Relaxed point defects in MgHgSi2As4 (I-4)

Each is one defect in a periodic cell, named by the atoms that it adds and removes. Nearby atoms may have rearranged, and its site needn't be the most stable one. Unless it was free, the lattice is the bulk crystal's, which may come from another functional.

Sb in place of one Si atom (As24Hg6Mg6SbSi11, charge -1), loosely relaxed in r2SCAN:
48
Lattice="-8.8508 2.9503 -5.4391 -2.9503 8.8508 5.4391 2.9503 8.8508 -5.4391" pbc="T T T"
Mg -5.862 11.741 -10.743
Hg -5.791 8.468 -8.132
Si -2.962 11.704 -8.132
Hg -6.189 14.883 -7.885
As -4.379 10.322 -6.845
As -7.46 12.935 -6.703
As -7.546 7.208 -6.618
Si -5.78 11.698 -5.575
Si -5.935 17.68 -5.456
Mg -3.001 8.668 -5.409
Mg -8.857 9.035 -5.331
Si -6.253 5.855 -5.135
As -4.183 13.205 -4.797
As -7.081 16.027 -4.261
As -1.185 10.172 -4.186
As 1.34 7.231 -4.019
As -4.831 7.415 -4.01
As -7.137 10.53 -4.013
As -7.376 4.376 -3.723
Hg -2.948 11.748 -2.963
Hg -2.853 6.005 -2.865
Sb -5.611 14.3 -2.853
Si 0.048 8.757 -2.765
Si -5.944 8.998 -2.699
Hg -8.833 12.002 -2.367
As -4.233 4.055 -1.54
As -1.477 13.469 -1.453
As -7.362 7.677 -1.354
As -1.351 1.618 -1.302
As -1.487 7.66 -1.332
As -10.383 10.099 -1.343
As -4.468 10.275 -1.333
As -4.315 16.048 -1.332
As -7.569 13.77 -0.974
Mg -5.556 6.011 -0.535
Mg -0.067 11.779 -0.087
Si -2.896 2.869 -0.047
Si -2.955 8.988 -0.011
Mg -6.08 11.91 -0.021
Si -2.878 14.732 -0.033
As -4.208 7.397 1.218
As -1.724 4.475 1.284
As -7.636 10.31 1.305
As -4.197 13.237 1.26
As -1.676 10.398 1.4
Si -2.988 5.927 2.649
Hg -5.844 8.898 2.681
Si -2.972 11.837 2.754

Sb in place of one Si atom (As24Hg6Mg6SbSi11, charge -3, atomic moments summing to 0.9 μB), loosely relaxed in r2SCAN:
48
Lattice="-8.8508 2.9503 -5.4391 -2.9503 8.8508 5.4391 2.9503 8.8508 -5.4391" pbc="T T T"
Hg -5.731 8.972 -8.058
As -7.346 7.168 -6.788
As -4.582 10.925 -6.773
Mg -3.343 8.986 -5.642
Si -5.845 5.868 -5.475
Sb -6.952 12.316 -5.462
Mg -8.675 8.908 -5.363
Si -5.888 17.607 -5.414
Mg -2.91 14.513 -5.213
As -1.478 10.286 -4.379
As -7.092 4.348 -4.213
As -4.581 7.294 -4.071
As 1.205 7.438 -4.058
As -7.172 16.164 -4.075
As -4.763 13.213 -4.03
As -6.889 9.947 -3.892
Hg -8.648 6.152 -3.077
Si -0.158 9.011 -2.9
Si -5.888 2.892 -2.762
Hg -2.741 5.945 -2.725
Hg -8.587 11.569 -2.732
Hg -2.955 11.8 -2.73
Si 0.024 14.716 -2.66
Si -5.837 14.768 -2.696
Hg -2.994 17.693 -2.704
Si -5.826 8.528 -2.482
As 1.029 10.782 -2.042
As -4.426 4.253 -1.443
As -1.456 1.715 -1.328
As -1.3 7.639 -1.281
As -4.358 9.936 -1.265
As -10.303 10.057 -1.293
As -7.291 13.496 -1.34
As -1.475 13.534 -1.264
As -4.548 16.109 -1.24
As -7.314 7.342 -1.112
Si -3.023 2.969 -0.075
Mg -5.822 11.745 -0.113
Si -2.981 14.838 0.002
Mg -0.034 17.667 -0.008
Si -2.88 8.775 0.094
Mg -0.099 11.778 0.064
As -1.764 4.597 1.159
As -7.564 10.338 1.244
As -4.144 13.198 1.281
As -4.188 7.3 1.425
As -1.645 10.237 1.493
Si -2.922 11.785 2.724

Sb in place of one Si atom (As24Hg6Mg6SbSi11, charge -2, atomic moments summing to 0.4 μB), loosely relaxed in r2SCAN:
48
Lattice="-8.8508 2.9503 -5.4391 -2.9503 8.8508 5.4391 2.9503 8.8508 -5.4391" pbc="T T T"
Mg -5.924 11.858 -10.761
Hg -5.769 8.934 -8.216
Hg -5.806 14.608 -8.106
As -4.177 10.703 -7.083
As -7.411 7.288 -6.835
As -7.515 13.063 -6.78
Mg -3.02 8.976 -5.624
Sb -6.476 10.956 -5.551
Si -5.908 6.042 -5.499
Mg -8.86 14.777 -5.412
Mg -8.79 8.889 -5.251
Mg -2.984 14.445 -5.269
As -7.003 4.424 -4.208
As -4.695 7.566 -4.174
As -1.325 10.336 -4.194
As -4.93 13.146 -4.183
As -7.094 16.205 -4.153
As 1.188 7.448 -4.082
As -7.628 10.188 -3.291
Si -5.621 2.932 -2.982
Hg -2.993 11.983 -2.917
Hg -2.956 6.085 -2.776
Si -5.818 14.779 -2.804
Si -0.102 8.911 -2.745
Si 0.015 14.695 -2.699
Si -5.961 8.772 -2.58
Hg -9.312 12.098 -2.235
As -4.354 4.244 -1.434
As -4.318 10.037 -1.432
As -7.355 13.657 -1.359
As -1.415 1.704 -1.346
As -1.404 7.583 -1.264
As -1.481 13.493 -1.314
As -4.451 16.074 -1.346
As -7.251 7.38 -1.192
As -10.476 10.009 -1.134
Mg -5.786 11.844 -0.352
Si -2.938 2.953 -0.047
Si -8.752 8.785 -0.049
Si -2.967 8.808 0.002
Si -2.97 14.816 -0.025
As -7.356 10.35 1.042
As -4.192 7.255 1.328
As -1.783 10.41 1.325
As -4.283 13.313 1.258
As -1.666 4.369 1.378
Hg -5.865 8.853 2.662
Si -3.013 11.9 2.682

Sb in place of one Si atom (As48Hg12Mg12SbSi23, charge +1), relaxed in r2SCAN:
96
Lattice="-8.8508 -8.8508 -5.4391 -8.8508 8.8508 5.4391 -5.9005 5.9005 -10.8782" pbc="T T T"
As -13.055 -1.506 -14.995
Hg -14.746 0.007 -13.626
As -13.237 -4.246 -12.252
As -19.16 1.71 -12.235
As -13.263 1.715 -12.232
Mg -11.748 0.034 -10.975
Si -8.854 2.946 -10.886
Si -14.75 3.002 -10.934
Mg -11.799 5.892 -10.871
Mg -5.903 5.89 -10.877
As -13.346 -1.578 -9.691
As -16.152 1.57 -9.693
As -10.088 -4.48 -9.556
As -10.097 1.436 -9.56
As -7.612 4.445 -9.557
As -19.419 4.457 -9.572
As -13.51 4.445 -9.548
As -16.003 7.334 -9.549
As -10.1 7.346 -9.548
Sb -14.753 -0.009 -8.16
Si -8.852 -0.006 -8.159
Hg -5.916 2.922 -8.196
Hg -11.731 3.005 -8.216
Si -20.656 5.894 -8.178
Si -14.751 5.895 -8.159
Si -8.843 5.902 -8.17
Hg -11.814 8.833 -8.164
Hg -17.692 8.854 -8.168
Hg -11.746 -3.02 -8.106
Hg -17.753 3.014 -8.107
As -10.299 -7.154 -6.761
As -10.297 -1.253 -6.769
As -7.405 1.243 -6.78
As -16.188 4.65 -6.755
As -10.273 4.663 -6.762
As -19.189 7.122 -6.802
As -13.307 7.136 -6.772
As -7.369 7.129 -6.801
As -16.201 10.537 -6.755
As -13.178 1.397 -6.643
Si -5.893 5.838 -5.493
Mg -8.892 8.797 -5.537
Mg -8.847 -2.96 -5.442
Si -11.745 0 -5.396
Si -5.9 0.002 -5.445
Mg -8.836 2.948 -5.444
Si -17.705 5.893 -5.437
Si -11.805 5.89 -5.445
Mg -14.752 8.833 -5.437
Si -11.807 11.79 -5.446
Mg -14.791 2.988 -5.347
As -10.558 -4.395 -4.115
As -13.038 -1.477 -4.097
As -7.145 -1.504 -4.122
As -16.467 1.47 -4.086
As -10.524 1.519 -4.085
As -4.659 1.506 -4.112
As -13.039 4.412 -4.082
As -7.148 4.404 -4.105
As -16.463 7.398 -4.111
As -10.562 7.408 -4.128
As -13.043 10.28 -4.121
Hg -8.927 5.849 -2.776
Si -11.798 -2.946 -2.728
Si -5.898 -2.947 -2.731
Hg -14.755 -0.008 -2.683
Hg -8.802 0.021 -2.724
Hg -2.985 0.016 -2.686
Si -17.7 2.939 -2.709
Si -11.803 2.947 -2.705
Si -5.898 2.952 -2.721
Hg -14.762 5.914 -2.705
Si -11.802 8.847 -2.719
As -10.354 -1.664 -1.375
As -4.467 -1.712 -1.327
As -13.252 1.701 -1.325
As -7.327 1.712 -1.313
As -16.252 4.192 -1.336
As -10.365 4.179 -1.315
As -4.455 4.188 -1.323
As -13.242 7.602 -1.326
As -10.345 10.087 -1.337
As -7.473 7.441 -1.189
Mg -11.806 -0.001 -0.004
Si -14.755 2.949 0.001
Si -8.853 2.938 0.007
Si -2.947 2.943 0.005
Mg -11.811 5.888 0.003
Mg -11.797 11.783 -0.002
Mg -5.857 5.842 0.088
Si -8.908 8.839 0.056
As -13.508 4.444 1.332
As -7.628 4.439 1.349
As -10.147 7.337 1.372
Si -8.868 5.892 2.736
As -7.413 7.136 4.11

Sb in place of one Si atom (As48Hg12Mg12SbSi23, atomic moments summing to 0.6 μB), relaxed in r2SCAN:
96
Lattice="-8.8508 -8.8508 -5.4391 -8.8508 8.8508 5.4391 -5.9005 5.9005 -10.8782" pbc="T T T"
As -13.073 -1.5 -14.973
Hg -14.784 0.004 -13.6
As -13.263 -4.305 -12.297
As -19.182 1.719 -12.249
As -13.298 1.736 -12.233
Mg -11.735 0.04 -11.039
Si -8.893 2.947 -10.863
Si -14.794 3.023 -10.933
Mg -17.735 5.89 -10.871
Mg -5.92 5.9 -10.859
Mg -11.824 5.917 -10.844
As -13.282 -1.605 -9.803
As -16.159 1.585 -9.718
As -10.13 1.429 -9.552
As -19.436 4.432 -9.563
As -7.639 4.45 -9.555
As -10.1 -4.485 -9.54
As -13.523 4.45 -9.547
As -16.022 7.318 -9.541
As -10.111 7.358 -9.532
Sb -14.78 -0.079 -8.178
Hg -5.948 2.879 -8.236
Hg -11.769 2.987 -8.18
Si -20.675 5.872 -8.178
Si -8.858 5.908 -8.153
Hg -17.692 8.858 -8.176
Hg -11.791 -3 -8.143
Si -8.88 -0.013 -8.148
Hg -17.741 2.979 -8.125
Si -14.771 5.876 -8.145
Hg -11.843 8.818 -8.14
As -10.33 -1.248 -6.759
As -7.434 1.247 -6.769
As -10.295 4.667 -6.758
As -19.181 7.098 -6.826
As -13.328 7.115 -6.751
As -7.384 7.122 -6.777
As -10.326 -7.139 -6.731
As -16.201 4.625 -6.737
As -16.235 10.54 -6.728
As -13.204 1.392 -6.635
Si -5.857 5.82 -5.515
Mg -8.901 8.827 -5.531
Si -11.827 11.784 -5.452
Mg -8.869 -2.939 -5.436
Si -11.767 0.034 -5.391
Si -5.911 0.018 -5.438
Mg -8.835 2.984 -5.424
Si -17.718 5.877 -5.432
Si -11.815 5.884 -5.418
Mg -14.783 8.817 -5.435
Mg -14.802 2.951 -5.335
As -10.568 -4.377 -4.102
As -13.054 -1.464 -4.095
As -7.16 -1.485 -4.121
As -16.515 1.456 -4.07
As -10.53 1.546 -4.086
As -4.68 1.53 -4.098
As -13.065 4.407 -4.062
As -7.155 4.445 -4.089
As -16.486 7.389 -4.098
As -10.562 7.409 -4.119
As -13.054 10.253 -4.146
Si -11.811 -2.921 -2.723
Si -5.929 -2.936 -2.725
Hg -14.784 -0.015 -2.691
Hg -8.817 0.058 -2.736
Si -17.72 2.936 -2.691
Si -11.822 2.942 -2.692
Si -5.919 2.984 -2.71
Hg -14.779 5.912 -2.686
Hg -8.931 5.894 -2.697
Si -11.812 8.846 -2.715
Hg -3.06 0.046 -2.616
As -10.361 -1.624 -1.392
As -4.519 -1.713 -1.288
As -13.278 1.692 -1.318
As -7.339 1.73 -1.304
As -16.276 4.193 -1.313
As -10.389 4.175 -1.299
As -4.474 4.218 -1.304
As -13.258 7.609 -1.318
As -10.362 10.08 -1.32
As -7.543 7.408 -1.056
Si -14.774 2.943 0.015
Si -8.878 2.933 0.022
Si -2.97 2.97 0.025
Mg -11.83 5.891 0.018
Mg -11.805 11.785 -0.003
Mg -5.901 5.833 0.145
Si -8.979 8.796 0.115
As -13.532 4.449 1.344
As -7.668 4.418 1.391
As -10.244 7.348 1.46
Si -8.911 5.893 2.757
As -7.444 7.137 4.123

Cu in place of one Mg atom (As24CuHg6Mg5Si12, charge -1), relaxed in r2SCAN:
48
Lattice="-8.8508 2.9503 -5.4391 -2.9503 8.8508 5.4391 2.9503 8.8508 -5.4391" pbc="T T T"
Hg -5.969 8.888 -8.187
Si -2.991 11.8 -8.187
As -7.406 7.138 -6.779
As -4.4 10.524 -6.764
As -7.389 13.064 -6.774
Si -5.905 11.791 -5.457
Si -5.949 5.842 -5.449
Mg -8.849 8.833 -5.435
Mg -2.962 8.82 -5.426
Mg -8.835 14.759 -5.439
As -7.266 4.282 -4.208
As 1.355 7.502 -4.218
As -4.695 7.359 -4.11
As -7.155 10.3 -4.104
As -1.242 10.282 -4.113
As -4.656 13.301 -4.122
As -7.152 16.22 -4.094
Hg -8.809 5.881 -2.781
Si 0.043 8.836 -2.752
Hg -2.953 5.896 -2.716
Si -5.91 8.845 -2.726
Hg -8.895 11.766 -2.68
Hg -2.93 11.816 -2.731
Si -5.898 14.755 -2.725
As -1.425 7.588 -1.35
As -4.446 4.177 -1.34
As -7.38 7.617 -1.336
As -4.44 10.106 -1.342
As -7.349 13.487 -1.34
As -1.432 13.507 -1.336
As -4.432 16.007 -1.332
As -1.34 1.592 -1.23
As -10.459 10.215 -1.23
Si -2.924 2.91 -0.025
Mg -5.897 5.907 -0.021
Si -2.938 8.843 -0.023
Si -8.894 8.89 -0.018
Mg -5.887 11.812 0.006
Si -2.91 14.776 0.001
Cu 0 17.698 0
As -1.714 4.453 1.335
As -4.204 7.361 1.32
As -1.691 10.347 1.314
As -7.61 10.358 1.329
As -4.169 13.256 1.34
Si -2.94 5.938 2.726
Si -2.959 11.757 2.731
Hg -5.87 8.917 2.756

Cu in place of one Mg atom (As24CuHg6Mg5Si12, charge +1), relaxed in r2SCAN:
48
Lattice="-8.8508 2.9503 -5.4391 -2.9503 8.8508 5.4391 2.9503 8.8508 -5.4391" pbc="T T T"
Hg -5.915 8.885 -8.18
Si -2.99 11.787 -8.198
As -7.401 7.179 -6.789
As -4.42 10.545 -6.783
As -7.415 13.062 -6.796
Si -5.915 5.881 -5.487
Mg -2.982 8.815 -5.459
Si -5.93 11.806 -5.463
Si -0.024 11.793 -5.432
Mg -8.828 14.771 -5.446
Si -5.914 17.728 -5.42
As -7.262 4.329 -4.265
As 1.346 7.475 -4.235
As -4.686 7.362 -4.104
As -7.169 10.301 -4.101
As -1.289 10.289 -4.131
As -4.665 13.296 -4.132
As -7.148 16.216 -4.088
Si 0.023 8.863 -2.795
Hg -8.81 5.872 -2.721
Hg -2.946 5.92 -2.719
Si -5.905 8.857 -2.735
Hg -8.89 11.79 -2.724
Hg -2.973 11.804 -2.74
Si -5.897 14.735 -2.729
Si 0.002 14.784 -2.675
As -4.45 4.205 -1.371
As -1.41 7.595 -1.37
As -7.368 7.623 -1.339
As -4.446 10.099 -1.332
As -7.349 13.479 -1.347
As -1.446 13.478 -1.348
As -4.438 15.993 -1.333
As -1.383 1.601 -1.217
As -10.416 10.215 -1.206
Mg -5.898 5.902 0.001
Mg -0.017 5.893 0.01
Si -2.918 8.852 -0.037
Mg -5.864 11.822 -0.003
Si -2.913 14.735 -0.012
Cu -0.02 17.697 -0.01
As -4.162 7.358 1.319
As -7.581 10.372 1.339
As -1.682 10.359 1.316
As -1.711 4.451 1.358
As -4.182 13.254 1.364
Hg -5.876 8.838 2.723
Si -2.926 11.759 2.747

Cu in place of one Mg atom (As24CuHg6Mg5Si12, atomic moments summing to 0.6 μB), relaxed in r2SCAN:
48
Lattice="-8.8508 2.9503 -5.4391 -2.9503 8.8508 5.4391 2.9503 8.8508 -5.4391" pbc="T T T"
Hg -5.938 8.895 -8.178
Si -2.992 11.787 -8.196
As -7.401 7.16 -6.783
As -4.407 10.534 -6.764
As -7.398 13.062 -6.78
Si -5.928 5.866 -5.468
Si -5.916 11.798 -5.453
Mg -2.968 8.816 -5.433
Si -0.006 11.782 -5.444
Mg -8.83 14.762 -5.439
Si -5.925 17.725 -5.435
As -7.261 4.309 -4.241
As 1.343 7.484 -4.227
As -4.689 7.36 -4.102
As -7.163 10.299 -4.1
As -1.265 10.29 -4.115
As -4.661 13.303 -4.125
As -7.153 16.217 -4.088
Hg -8.813 5.874 -2.752
Si 0.035 8.853 -2.77
Hg -2.945 5.907 -2.718
Si -5.909 8.849 -2.728
Hg -8.891 11.778 -2.697
Hg -2.955 11.815 -2.732
Si -5.898 14.748 -2.724
As -4.451 4.19 -1.362
As -1.416 7.592 -1.361
As -7.373 7.613 -1.337
As -4.442 10.098 -1.336
As -7.348 13.484 -1.34
As -1.438 13.49 -1.339
As -4.436 15.997 -1.325
As -1.371 1.602 -1.222
As -10.432 10.206 -1.214
Mg -5.897 5.903 -0.01
Mg -0.006 5.89 0.006
Si -2.926 8.847 -0.029
Mg -5.876 11.814 -0.001
Si -2.915 14.748 -0.004
Cu -0.017 17.696 -0.008
As -1.71 4.453 1.345
As -4.181 7.356 1.318
As -7.591 10.36 1.334
As -1.685 10.35 1.318
As -4.177 13.248 1.355
Si -2.945 5.933 2.747
Hg -5.873 8.864 2.735
Si -2.939 11.758 2.742

Cu in place of one Mg atom (As24CuHg6Mg5Si12, charge +2, atomic moments summing to 0.6 μB), relaxed in r2SCAN:
48
Lattice="-8.8508 2.9503 -5.4391 -2.9503 8.8508 5.4391 2.9503 8.8508 -5.4391" pbc="T T T"
Hg -5.917 8.876 -8.183
Si -2.987 11.783 -8.179
As -7.405 7.185 -6.797
As -4.44 10.546 -6.786
As -7.397 13.073 -6.789
Si -5.915 5.879 -5.486
Mg -2.992 8.808 -5.458
Cu 2.928 8.848 -5.441
Si -5.928 11.81 -5.438
Si -0.02 11.793 -5.428
Mg -8.822 14.776 -5.441
Si -5.918 17.734 -5.401
As -7.267 4.326 -4.275
As 1.346 7.494 -4.245
As -4.693 7.363 -4.099
As -7.168 10.29 -4.102
As -1.277 10.278 -4.143
As -4.655 13.298 -4.127
As -7.146 16.215 -4.084
Si 0.027 8.873 -2.757
Hg -8.81 5.877 -2.725
Hg -2.936 5.913 -2.733
Si -5.909 8.857 -2.712
Hg -8.898 11.787 -2.736
Hg -2.978 11.8 -2.737
Si -5.893 14.733 -2.719
Si -0.008 14.785 -2.662
As -4.446 4.213 -1.377
As -1.422 7.593 -1.372
As -7.354 13.474 -1.359
As -1.443 13.467 -1.35
As -7.383 7.626 -1.335
As -4.435 10.095 -1.331
As -4.433 16.001 -1.337
As -1.382 1.586 -1.238
As -10.41 10.224 -1.212
Mg -5.905 5.9 -0.003
Mg -0.022 5.891 0.008
Si -2.917 8.853 -0.024
Mg -5.858 11.83 -0.016
Si -2.908 14.733 -0.012
As -4.162 7.344 1.307
As -7.575 10.388 1.33
As -1.676 10.36 1.309
As -1.711 4.453 1.359
As -4.179 13.257 1.352
Hg -5.882 8.83 2.706
Si -2.924 11.756 2.746

Co in place of one Si atom (As24CoHg6Mg6Si11, charge -1, atomic moments summing to 1.8 μB), loosely relaxed in r2SCAN:
48
Lattice="-8.8508 2.9503 -5.4391 -2.9503 8.8508 5.4391 2.9503 8.8508 -5.4391" pbc="T T T"
Mg -5.895 11.79 -10.838
Hg -5.805 8.753 -8.223
Si -2.947 11.783 -8.154
Hg -5.939 14.777 -8.085
As -7.381 7.15 -6.762
As -4.379 10.502 -6.776
As -7.426 13.029 -6.756
Mg -2.901 8.787 -5.477
Si -5.888 11.776 -5.473
Si -5.923 5.844 -5.415
Mg -8.836 8.862 -5.439
Mg -2.938 14.741 -5.435
As -4.742 13.371 -4.183
As -7.064 16.101 -4.177
As -4.667 7.399 -4.134
As 1.27 7.373 -4.066
As -7.154 10.321 -4.096
As -1.254 10.291 -4.113
As -7.184 4.399 -4.04
Hg -2.955 5.904 -2.768
Hg -3.011 11.879 -2.822
Si -0.009 8.833 -2.717
Si -5.886 8.865 -2.744
Co -5.904 14.734 -2.732
Hg -8.825 11.841 -2.6
Hg -2.994 17.703 -2.6
As -4.458 15.921 -1.374
As -1.422 1.697 -1.309
As -4.429 4.199 -1.334
As -7.316 7.61 -1.339
As -1.466 7.59 -1.329
As -10.363 10.102 -1.322
As -4.444 10.137 -1.348
As -1.472 13.501 -1.347
As -7.351 13.583 -1.349
Si -2.942 2.945 -0.002
Si -8.845 8.836 -0.022
Si -2.964 8.864 -0.009
Mg -5.95 11.833 -0.047
Mg -0.023 11.797 -0.007
Si -2.949 14.779 0.008
As -1.703 4.46 1.333
As -4.22 7.384 1.347
As -7.594 10.344 1.33
As -1.701 10.337 1.35
As -4.196 13.236 1.308
Si -2.964 5.912 2.711
Si -2.945 11.804 2.72

Co in place of one Si atom (As24CoHg6Mg6Si11, charge +1), relaxed in r2SCAN:
48
Lattice="-8.8508 2.9503 -5.4391 -2.9503 8.8508 5.4391 2.9503 8.8508 -5.4391" pbc="T T T"
Mg -5.886 11.8 -10.85
Hg -5.933 8.861 -8.179
Hg -5.908 14.758 -8.114
As -7.393 7.172 -6.766
As -4.4 10.553 -6.801
As -7.428 13.054 -6.76
Mg -2.956 8.817 -5.517
Si -5.923 11.795 -5.452
Si -5.89 5.93 -5.431
Mg -8.857 8.852 -5.408
Si -0.01 11.806 -5.43
Mg -8.844 14.755 -5.387
Mg -2.964 14.753 -5.361
As -7.139 4.422 -4.107
As -4.626 7.412 -4.107
As 1.209 7.405 -4.143
As -7.13 10.292 -4.082
As -1.264 10.26 -4.149
As -4.742 13.315 -4.05
As -7.064 16.176 -4.047
Hg -2.929 11.787 -2.769
Si -5.899 2.981 -2.717
Hg -2.969 5.905 -2.694
Si -5.864 8.848 -2.701
Si -0.029 8.835 -2.705
Hg -8.823 11.788 -2.699
Co -5.912 14.74 -2.749
Si 0.011 14.748 -2.702
As -7.29 13.608 -1.393
As -4.505 15.883 -1.433
As -1.44 1.699 -1.29
As -4.462 4.225 -1.292
As -7.32 7.585 -1.319
As -1.458 7.585 -1.303
As -10.341 10.101 -1.299
As -4.427 10.123 -1.314
As -1.454 13.48 -1.335
Si -8.82 8.845 0.002
Si -2.943 8.855 0.026
Mg -5.902 11.82 -0.028
Si -2.97 14.712 0.002
As -7.595 10.371 1.345
As -1.704 4.437 1.352
As -4.198 7.361 1.378
As -1.697 10.358 1.377
As -4.225 13.246 1.352
Hg -5.909 8.889 2.749
Si -2.961 11.803 2.74

Co in place of one Si atom (As24CoHg6Mg6Si11, charge +3), relaxed in r2SCAN:
48
Lattice="-8.8508 2.9503 -5.4391 -2.9503 8.8508 5.4391 2.9503 8.8508 -5.4391" pbc="T T T"
Mg -5.899 11.813 -10.838
Hg -5.97 8.906 -8.174
Hg -5.918 14.703 -8.181
As -7.398 7.191 -6.789
As -4.402 10.572 -6.825
As -7.435 13.089 -6.747
Mg -2.939 8.839 -5.57
Si -5.923 11.792 -5.461
Si -5.902 5.956 -5.449
Mg -8.862 8.837 -5.399
Si -0.036 11.831 -5.415
Mg -2.993 14.753 -5.357
Mg -8.864 14.762 -5.334
As -4.612 7.445 -4.157
As -7.119 4.422 -4.134
As 1.187 7.445 -4.13
As -7.131 10.297 -4.087
As -1.291 10.269 -4.144
As -4.76 13.282 -3.997
As -7.05 16.218 -4.008
Co -5.918 14.746 -2.762
Si -5.897 3.001 -2.723
Hg -3.011 5.931 -2.699
Si -5.854 8.838 -2.7
Si -0.055 8.856 -2.672
Hg -8.862 11.745 -2.727
Hg -2.901 11.773 -2.72
Si 0.007 14.742 -2.647
As -4.477 15.874 -1.491
As -7.357 7.578 -1.366
As -7.326 13.63 -1.443
As -1.434 1.744 -1.255
As -4.483 4.245 -1.292
As -1.478 7.574 -1.29
As -10.347 10.112 -1.269
As -4.435 10.113 -1.305
As -1.469 13.482 -1.305
Si -8.802 8.863 0.002
Mg -5.917 11.84 -0.05
Si -2.98 14.735 0.019
Si -2.951 8.845 0.054
As -4.242 13.272 1.345
As -1.729 4.455 1.374
As -4.202 7.333 1.394
As -7.579 10.373 1.362
As -1.724 10.362 1.398
Hg -5.844 8.942 2.738
Si -2.981 11.825 2.745

Co in place of one Si atom (As24CoHg6Mg6Si11, charge -3, atomic moments summing to 1.8 μB), loosely relaxed in r2SCAN:
48
Lattice="-8.8508 2.9503 -5.4391 -2.9503 8.8508 5.4391 2.9503 8.8508 -5.4391" pbc="T T T"
Mg -5.913 11.788 -10.803
Si -2.968 11.725 -8.197
Hg -5.727 8.919 -8.128
Hg -6.067 14.659 -8.077
As -7.384 7.189 -6.807
As -4.453 10.695 -6.74
As -7.396 12.923 -6.684
Si -5.915 5.892 -5.473
Mg -3.057 8.941 -5.521
Si -0.05 11.809 -5.457
Si -5.882 17.648 -5.466
Mg -8.852 8.84 -5.402
Mg -2.93 14.725 -5.378
Co -5.877 11.84 -5.323
As -7.093 10.216 -4.185
As -7.139 4.418 -4.096
As -4.67 7.405 -4.138
As -1.317 10.311 -4.141
As -4.65 13.362 -4.105
As -7.122 16.157 -4.137
As 1.214 7.395 -4.046
Hg -8.742 11.684 -2.798
Hg -3.002 11.868 -2.767
Hg -2.968 5.94 -2.712
Si -5.977 8.802 -2.732
Si -0.017 8.933 -2.716
Si -5.821 14.778 -2.718
Si -0.008 14.752 -2.695
Hg -2.976 17.714 -2.714
As -4.47 4.195 -1.376
As -4.452 10.057 -1.36
As -7.345 13.527 -1.376
As -1.446 1.7 -1.308
As -7.363 7.502 -1.327
As -1.44 7.605 -1.328
As -10.345 10.107 -1.303
As -1.451 13.505 -1.293
As -4.466 16.064 -1.256
Mg -5.881 11.812 -0.091
Mg 0.037 11.751 -0.069
Si -2.947 8.856 -0.007
Si -2.95 14.78 0.017
As -7.566 10.345 1.248
As -1.747 4.461 1.315
As -1.682 10.34 1.347
As -4.211 13.242 1.322
As -4.192 7.364 1.354
Si -2.942 11.798 2.715

Co in place of one Si atom (As24CoHg6Mg6Si11, charge -2, atomic moments summing to 2.5 μB), loosely relaxed in r2SCAN:
48
Lattice="-8.8508 2.9503 -5.4391 -2.9503 8.8508 5.4391 2.9503 8.8508 -5.4391" pbc="T T T"
Mg -5.902 11.795 -10.845
Hg -5.827 8.767 -8.29
Si -2.945 11.773 -8.154
Hg -5.937 14.773 -8.066
As -7.382 7.156 -6.765
As -4.38 10.473 -6.802
As -7.406 13.013 -6.723
Mg -2.898 8.799 -5.462
Si -5.838 11.751 -5.458
Si -5.956 17.72 -5.46
Si -5.927 5.837 -5.427
Mg -8.837 8.856 -5.44
Mg -2.981 14.709 -5.407
Mg -8.84 14.796 -5.445
As -7.083 16.161 -4.165
As -4.682 7.402 -4.129
As 1.261 7.379 -4.075
As -7.149 10.306 -4.1
As -1.223 10.285 -4.112
As -4.719 13.294 -4.133
As -7.189 4.397 -4.035
Hg -2.984 11.845 -2.864
Hg -2.955 5.906 -2.781
Si 0.011 8.837 -2.711
Si -5.904 8.853 -2.722
Co -5.908 14.739 -2.742
Hg -8.8 11.88 -2.624
Hg -3.016 17.677 -2.58
As -10.364 10.146 -1.368
As -1.468 13.497 -1.355
As -1.424 1.701 -1.326
As -4.434 4.204 -1.332
As -7.343 7.622 -1.302
As -1.463 7.593 -1.332
As -4.438 10.129 -1.35
As -7.332 13.568 -1.313
As -4.476 15.924 -1.336
Si -2.935 2.95 -0.008
Si -2.968 8.862 -0.007
Mg -5.946 11.821 -0.032
Si -2.948 14.783 -0.012
As -1.703 4.462 1.34
As -4.23 7.375 1.336
As -7.6 10.34 1.326
As -1.694 10.358 1.32
As -4.187 13.238 1.309
Si -2.975 5.92 2.71
Si -2.934 11.809 2.713

Co in place of one Si atom (As24CoHg6Mg6Si11, atomic moments summing to 1 μB), loosely relaxed in r2SCAN:
48
Lattice="-8.8508 2.9503 -5.4391 -2.9503 8.8508 5.4391 2.9503 8.8508 -5.4391" pbc="T T T"
Mg -5.897 11.803 -10.857
Hg -5.861 8.833 -8.196
Hg -5.908 14.764 -8.112
As -7.389 7.17 -6.791
As -4.386 10.556 -6.781
As -7.42 13.044 -6.761
Si -5.915 5.879 -5.467
Mg -2.926 8.799 -5.535
Si -5.926 11.783 -5.437
Mg -8.838 14.742 -5.393
Mg -2.967 14.752 -5.374
Si -5.872 17.686 -5.418
As -4.645 7.391 -4.157
As -7.163 4.412 -4.094
As 1.247 7.396 -4.109
As -7.164 10.283 -4.091
As -1.261 10.266 -4.148
As -4.756 13.341 -4.083
As -7.053 16.129 -4.069
Hg -2.972 11.815 -2.808
Si -5.894 2.973 -2.722
Hg -2.964 5.906 -2.747
Si -5.881 8.836 -2.742
Si -0.019 8.837 -2.712
Co -5.897 14.735 -2.689
Si -0.003 14.739 -2.709
Hg -8.882 11.764 -2.64
Hg -2.941 17.763 -2.636
As -4.423 15.93 -1.456
As -4.441 10.107 -1.35
As -7.369 13.546 -1.439
As -1.419 1.729 -1.305
As -4.453 4.231 -1.309
As -7.321 7.594 -1.323
As -1.462 7.58 -1.324
As -10.37 10.07 -1.282
As -1.453 13.46 -1.341
Mg -5.916 11.83 -0.079
Si -2.958 2.958 -0.002
Mg -0.004 5.893 0.004
Si -2.958 8.848 -0.003
Si -2.935 14.753 -0.021
As -1.706 4.442 1.344
As -7.579 10.38 1.333
As -4.214 13.256 1.294
As -4.206 7.37 1.374
As -1.709 10.337 1.356
Si -2.955 11.82 2.701
